Relaxed structures: amorphous Si71Sr20B9 oxide

A learned potential made each cell by melting and quenching, and DFT then relaxed it at 0 K.

A cell of the glass, with its volume free (B4O65Si26Sr7), relaxed in r2SCAN+rVV10:
102
Lattice="11.4822 0 0 0 11.4822 0 0 0 11.4822" pbc="T T T"
Sr 8.714 6.739 0.121
Si 10.733 9.537 0.107
Si 2.678 0.911 0.341
O 3.926 1.983 0.278
O 10.908 11.119 0.452
O 8.377 4.199 0.646
O 1.918 6.811 0.681
Si 2.471 5.307 1.09
Sr 2.821 9.152 1.256
O 9.564 1.916 1.358
Sr 5.899 3.675 1.361
O 3.963 5.008 1.414
O 10.102 8.742 1.406
O 10.933 4.031 1.468
Si 9.386 3.51 1.646
Si 10.154 0.463 1.661
O 2.256 0.234 1.772
O 7.551 8.735 1.94
O 4.854 8.538 2.022
O 8.915 11.02 2.101
Si 8.952 9.431 2.349
O 1.514 2.509 2.473
O 1.613 5.07 2.533
Si 0.591 3.826 2.573
O 6.74 1.924 2.736
Si 6.107 9.123 2.735
O 11.27 0.553 2.852
Si 1.344 0.955 2.926
O 6.099 10.742 2.916
O 9.013 4.044 3.174
O 1.343 8.998 3.219
Si 5.998 0.783 3.514
O 4.378 1.185 3.594
O 9.402 9.176 3.842
O 11.419 3.721 4.062
B 1.592 8.127 4.083
O 6.372 8.425 4.198
O 1.946 0.701 4.395
Si 9.864 3.953 4.548
Si 3.402 1.322 4.884
O 1.973 7.361 5.017
O 6.389 0.578 5.135
Sr 2.396 4.918 5.116
O 9.212 2.791 5.425
Si 9.559 9.332 5.416
O 3.299 2.759 5.545
O 10.007 5.256 5.538
Si 6.585 8.651 5.766
O 10.487 8.102 5.852
O 10.308 10.72 5.865
O 3.954 0.264 6.015
O 8.069 9.233 6.059
O 5.505 9.752 6.299
Si 5.526 11.379 6.329
O 4.326 5.331 6.399
O 6.235 7.286 6.545
B 10.876 5.209 6.606
Sr 2.588 9.449 6.689
O 0.224 4.055 6.755
Si 8.534 2.529 6.886
O 8.743 0.932 7.061
Si 10.188 0.217 7.159
O 11.362 1.377 7.278
O 7.158 3.16 7.271
Si 5.086 6.408 7.277
Si 10.922 7.838 7.416
Sr 4.814 3.146 7.546
O 11.061 6.197 7.485
O 5.994 0.458 7.761
Si 11.242 2.91 7.842
O 0.724 8.641 7.792
O 9.637 3.188 8.016
O 3.984 7.467 7.969
O 9.56 8.239 8.269
O 3.354 10.704 8.42
O 5.82 5.596 8.504
O 10.206 10.814 8.509
O 7.651 10.075 8.822
Si 9.189 9.641 8.991
O 0.542 3.199 9.223
Si 6.749 11.429 9.177
Si 3.502 7.381 9.545
O 3.143 2.932 9.669
O 1.939 6.986 9.655
O 7.57 1.104 9.839
Sr 7.77 3.437 9.792
Si 3.966 10.388 9.812
B 5.709 5.875 9.89
O 5.503 10.83 10.061
O 5.414 3.167 10.301
O 4.439 6.295 10.287
O 3.774 8.804 10.274
Si 1.658 3.101 10.381
B 4.22 2.703 10.571
O 9.503 9.334 10.56
O 6.76 5.732 10.677
O 10.948 6.517 10.836
Si 0.879 7.184 10.891
O 3.106 11.06 11.053
O 1.409 1.703 11.188
O 0.665 8.844 11.192
O 1.763 4.334 11.415

A cell of the glass, with its volume free (B2O63Si26Sr8), relaxed in r2SCAN+rVV10:
99
Lattice="11.5655 0 0 0 11.5655 0 0 0 11.5655" pbc="T T T"
O 0.524 2.714 0.153
Si 1.226 1.318 0.388
O 2.863 1.476 0.474
O 10.447 7.69 0.913
Sr 9.929 3.286 1.244
O 9.963 0.353 1.337
Si 8.369 11.557 1.423
O 5.295 1.525 1.482
Si 3.796 2.138 1.608
O 3.849 3.769 1.567
B 11.159 11.298 1.643
O 0.693 0.57 1.776
O 11.282 9.987 1.825
O 7.811 1.44 1.964
Si 10.919 8.445 2.235
O 8.026 10.37 2.46
Si 6.392 1.863 2.645
O 10.839 4.824 2.714
O 1.873 4.335 2.804
O 0.702 7.838 2.86
B 3.148 3.772 2.969
O 3.112 2.182 3.075
O 6.378 3.437 3.088
O 9.702 8.544 3.308
Si 0.522 4.7 3.656
Si 8.704 9.699 3.802
O 6.083 0.984 3.971
O 3.981 4.288 3.982
O 3.052 10.408 4.056
Sr 1.743 0.674 4.385
Si 5.511 4.071 4.367
Si 1.182 7.525 4.39
O 9.516 10.935 4.5
O 2.747 7.823 4.627
O 0.298 3.423 4.703
O 0.866 5.956 4.665
O 7.659 9.086 4.855
O 6.024 5.466 5.009
O 5.085 8.878 4.999
Si 3.476 9.244 5.016
O 8.176 1.565 5.276
O 0.304 8.52 5.341
Si 6.551 1.578 5.436
Si 9.363 0.531 5.621
O 10.775 1.341 5.606
O 5.846 3.02 5.577
Si 6.416 8.777 5.849
Si 11.083 2.908 6.003
O 2.58 1.66 6.307
O 9.769 3.709 6.471
O 6.098 0.681 6.648
Si 6.291 5.762 6.583
O 3.174 9.605 6.589
O 6.585 7.372 6.668
O 10.31 6.951 6.894
Si 11.429 8.099 6.863
O 7.694 5.158 7.066
O 6.518 9.762 7.144
O 9.127 11.448 7.075
O 0.499 3.032 7.289
Si 2.087 2.534 7.495
O 10.727 9.441 7.547
Si 8.593 3.91 7.621
O 5.078 5.439 7.629
O 1.141 7.592 7.685
O 2.758 3.998 7.809
Si 5.998 11.147 7.787
O 7.739 2.666 8.03
Sr 0.141 5.431 8.12
Si 3.396 9.951 8.138
Si 10.137 10.792 8.162
O 4.472 11.172 8.275
O 11.3 0.288 8.51
Sr 8.714 7.612 8.53
Si 3.956 4.739 8.672
O 1.974 10.525 8.757
O 1.973 1.689 8.919
O 9.423 4.566 8.915
O 3.853 8.764 9.09
O 6.888 11.483 9.117
Si 1.196 0.302 9.213
O 3.259 5.925 9.545
O 9.265 10.414 9.476
O 4.6 3.706 9.7
O 10.702 7.307 9.844
Sr 5.483 7.243 9.892
Sr 1.713 7.985 9.891
Sr 6.444 2.29 9.978
O 7.548 6.001 10.032
O 7.14 8.996 10.088
Si 7.742 10.446 10.088
Si 8.614 4.864 10.379
O 0.965 0.178 10.819
O 8.133 3.512 11.089
Si 10.869 6.637 11.296
Sr 2.315 4.41 11.394
O 9.844 5.352 11.386
O 0.846 6.203 11.398
O 7.784 11.269 11.515

A cell of the glass, with its volume free (B4O65Si26Sr7), relaxed in r2SCAN+rVV10:
102
Lattice="11.3042 0 0 0 11.3042 0 0 0 11.3042" pbc="T T T"
O 8.641 3.973 0.301
O 1.666 9.839 0.276
Si 7.358 10.078 0.333
O 1.986 4.991 0.434
O 5.777 6.607 0.389
O 5.047 1.333 0.709
O 8.205 0.101 0.83
O 11.079 3.713 1.288
Sr 8.088 7.044 1.433
Si 9.491 3.79 1.718
Si 1.209 4.284 1.693
O 6.774 9.303 1.691
O 4.532 4.24 1.839
Sr 3.704 6.691 1.93
Si 1.397 9.582 1.892
O 11.024 9.697 1.875
O 9.093 2.286 2.228
Si 5.242 0.93 2.292
Si 8.327 0.875 2.261
O 2.189 3.159 2.296
O 2.039 8.26 2.393
O 4.819 10.694 2.538
O 6.79 1.171 2.714
O 9.188 5.004 2.681
O 1.795 10.96 2.71
O 1.117 5.465 2.838
Si 3.72 3.331 2.858
Si 5.857 9.555 3.027
O 4.271 1.841 3.142
Si 10.053 9.766 3.219
O 9.137 11.146 3.199
O 9.244 8.428 3.366
O 6.594 6.201 3.503
O 5.018 8.23 3.499
O 0.44 1.642 3.837
Si 1.057 0.148 4.051
O 6.761 10.035 4.278
O 3.716 3.915 4.366
Si 0.747 5.334 4.424
O 11.176 10.317 4.38
Si 5.692 7.036 4.489
O 0.069 3.874 4.637
B 11.13 2.533 4.665
Sr 8.607 6.223 4.842
O 11.098 6.487 5.038
O 2.071 0.278 5.302
O 2.045 5.597 5.321
O 4.529 6.229 5.279
Si 3.522 4.997 5.521
O 10.257 1.998 5.579
O 6.584 7.827 5.598
Si 6.62 9.449 5.818
O 5.089 9.857 6.231
O 9.614 8.126 6.31
Si 10.962 7.333 6.468
Sr 9.845 10.544 6.55
B 9.575 2.424 6.708
O 8.883 3.583 6.769
Si 2.221 0.407 6.906
O 0.969 8.216 6.896
O 7.656 9.885 6.911
B 4.836 10.971 6.937
O 3.498 4.264 6.974
O 7.456 5.686 7.031
O 5.778 0.647 7.118
O 2.19 1.947 7.375
O 1.02 10.823 7.531
O 3.591 11.119 7.458
O 6.368 3.143 7.552
O 0.876 4.099 7.603
Si 7.599 4.244 7.612
O 10.666 6.224 7.646
O 9.613 1.488 7.684
Si 2.358 3.472 7.831
Si 6.282 1.676 8.242
Si 0.904 9.279 8.153
Sr 8.055 7.809 8.525
Si 0.143 5.179 8.568
O 10.744 9.282 8.772
O 7.658 1.281 8.969
B 9.049 1.352 8.994
O 2.166 9.075 9.148
O 7.847 4.225 9.248
O 5.739 7.689 9.166
O 2.706 3.694 9.427
O 1.327 5.939 9.402
O 5.218 1.63 9.508
O 10.454 4.402 9.573
O 9.823 1.159 10.01
Si 9.021 4.817 10.235
Si 2.489 5.135 10.195
O 3.923 5.861 10.196
Si 4.964 7.208 10.421
O 3.629 10.96 10.378
O 8.873 6.363 10.483
Si 2.876 9.525 10.527
Si 4.999 0.457 10.63
O 6.143 10.632 10.719
Sr 10.434 10.412 10.849
O 8.345 9.092 10.909
O 3.848 8.328 11.056
Sr 5.853 4.106 11.206

A cell of the glass, with its volume free (B2O63Si26Sr8), relaxed in r2SCAN+rVV10:
99
Lattice="11.4594 0 0 0 11.4594 0 0 0 11.4594" pbc="T T T"
O 4.038 6.85 0.045
O 4.538 2.34 0.146
Si 1.643 8.962 0.092
O 5.852 8.571 0.357
O 6.246 11.117 0.353
O 7.461 4.245 0.646
O 2.511 4.909 0.742
Si 6.935 9.695 0.74
O 1.644 7.49 0.822
O 11.448 4.953 1.054
Si 2.846 6.464 1.103
O 1.438 0.952 1.179
O 0.88 9.905 1.168
O 5.219 4.477 1.947
O 10.431 0.168 2.018
Si 0.574 11.261 1.978
Si 6.785 4.462 2.148
Sr 3.718 2.578 2.325
O 7.227 9.55 2.292
Si 11.418 5.016 2.649
O 3.352 6.557 2.636
O 7.965 0.86 2.706
O 7.374 5.854 2.769
O 7.341 3.311 3.131
O 9.925 5.316 3.117
Si 9.387 0.328 3.247
O 0.502 3.564 3.2
O 8.979 7.804 3.348
O 0.927 6.107 3.433
O 5.385 1.458 3.517
O 0.935 11.177 3.545
Si 6.909 1.804 3.56
Si 8.695 6.226 3.604
Si 8.048 9.098 3.58
Si 2.495 6.087 3.923
O 9.078 10.32 3.964
O 2.706 4.486 4.333
O 9.914 1.285 4.468
O 2.155 1.979 4.48
Si 1.436 3.416 4.51
O 1.918 9.15 4.714
O 7.056 8.805 4.813
Si 1.183 10.561 5.033
O 7.456 1.703 5.132
O 8.564 6.016 5.21
O 3.001 6.89 5.215
O 4.409 9.138 5.442
B 2.743 1.337 5.608
Si 8.993 1.957 5.665
O 2.318 0.046 5.826
O 9.259 3.536 5.788
Si 2.947 8.454 5.771
O 0.629 3.688 5.869
Si 5.934 9.173 5.977
O 0.013 10.436 6.112
Si 9.21 5.044 6.328
O 3.581 1.976 6.409
Sr 9.121 10.259 6.547
B 0.531 4.891 6.603
O 10.731 5.508 6.704
O 6.479 10.499 6.658
Sr 5.838 1.343 6.988
O 5.969 7.885 7.004
O 9.104 1.192 7.059
Sr 3.698 4.327 7.085
O 6.108 3.898 7.158
O 1.581 5.44 7.154
O 2.412 8.577 7.268
O 8.367 5.247 7.693
Si 6.918 4.737 8.222
Sr 1.488 10.642 8.384
Sr 0.62 7.146 8.551
Si 6.094 7.688 8.585
O 6.077 6.064 8.815
O 9.667 9.849 8.89
O 7.457 8.39 9.097
O 3.966 3.232 9.201
Sr 9.67 1.206 9.423
O 4.83 8.284 9.436
O 7.502 11.103 9.503
O 5.304 0.936 9.557
O 7.093 3.916 9.616
Si 8.316 9.648 9.688
Si 4.079 1.944 10.135
O 1.002 5.467 10.062
O 1.071 8.965 10.08
O 0.278 0.574 10.179
O 2.735 0.999 10.19
Si 6.573 0.559 10.514
O 9.565 3.322 10.506
O 7.513 1.797 10.937
Si 8.049 3.382 10.856
Si 1.347 1.379 11.023
Sr 5.023 4.65 10.975
Si 4.479 8.354 11.022
O 1.2 2.98 11.101
Si 1.072 4.576 11.336
O 8.296 9.48 11.323
O 3.277 9.352 11.421

A cell of the glass, with its volume free (B4O65Si26Sr7), relaxed in r2SCAN+rVV10:
102
Lattice="11.4639 0 0 0 11.4639 0 0 0 11.4639" pbc="T T T"
O 10.291 0.703 0.12
O 8.093 8.704 0.113
O 3.379 10.187 0.053
O 5.799 1.516 0.196
Si 0.12 11.172 0.331
O 9.677 3.324 0.601
O 6.563 6.693 0.589
O 11.425 9.679 0.786
O 7.496 11.092 0.827
O 2.56 4.618 1.043
Si 8.201 3.422 1.23
Si 7.545 7.762 1.281
O 1.106 0.468 1.442
Si 6.724 0.896 1.423
O 1.502 7.01 1.725
O 7.838 1.974 1.854
O 8.778 7.113 2.089
Si 1.788 5.518 2.16
O 6.662 8.671 2.322
O 8.046 4.444 2.475
O 0.44 4.731 2.67
O 5.848 0.671 2.763
Si 0.857 0.897 3.022
O 0.262 2.399 3.013
Sr 1.096 9.079 2.96
B 0.295 3.667 3.509
O 2.763 5.447 3.497
O 2.415 0.938 3.584
Si 9.339 7.348 3.598
O 11.46 11.263 3.772
O 10.655 8.131 3.861
Si 6.749 8.843 3.924
Si 7.992 4.847 4.042
Si 6.064 0.373 4.353
O 6.593 5.597 4.393
O 9.206 5.896 4.368
O 8.192 8.263 4.406
O 6.728 10.365 4.411
O 5.565 8 4.603
O 2.51 7.794 4.721
O 2.703 10.107 4.795
Si 3.015 0.236 4.919
O 0.132 3.85 4.863
Si 2.805 6.201 4.897
O 4.616 0.476 5.032
O 8.171 3.615 5.054
O 7.141 1.272 5.169
Sr 9.887 10.182 5.269
Si 5.736 6.582 5.363
B 2.96 8.91 5.522
O 4.258 5.987 5.6
O 1.843 5.535 6.031
Si 7.518 2.567 6.092
O 2.322 0.957 6.183
Si 0.595 4.475 6.27
O 11.225 8.748 6.617
O 3.5 8.8 6.691
O 6.171 3.101 6.776
O 6.432 6.823 6.802
Sr 9.374 6.976 7.05
O 1.222 3.207 7.167
O 11.013 5.16 7.234
O 8.495 9.438 7.175
O 8.586 2.302 7.274
Si 2.323 2.026 7.377
O 3.745 2.763 7.458
Si 5.114 3.415 7.961
O 0.836 10.72 8.048
O 5.136 5.027 8.127
Sr 3.194 6.97 8.112
Si 0.235 9.159 8.079
O 9.528 0.198 8.303
Si 6.459 6.049 8.278
O 7.918 5.545 8.497
Si 9.01 10.101 8.516
Si 8.973 1.653 8.715
O 1.95 1.229 8.762
O 1.275 8.192 8.789
B 1.207 0.072 9.039
O 10.326 9.264 9.05
O 5.514 2.795 9.393
Sr 0.527 4.312 9.411
O 5.836 7.063 9.428
O 10.108 2.478 9.555
O 7.884 10.325 9.654
O 7.73 1.625 9.769
O 2.95 3.554 10.093
O 2.154 6.01 10.222
O 0.995 11.3 10.38
Si 6.572 2.458 10.532
O 5.698 9.852 10.939
Si 3.056 4.881 10.957
Si 5.355 6.793 10.977
O 4.608 5.387 11.074
Sr 1.631 8.274 11.129
Si 7.284 10.017 11.086
Si 10.564 2.27 11.178
O 0.61 2.69 11.194
Sr 2.826 1.494 11.294
O 4.286 7.996 11.289
B 4.429 9.429 11.283
O 7.181 3.678 11.431
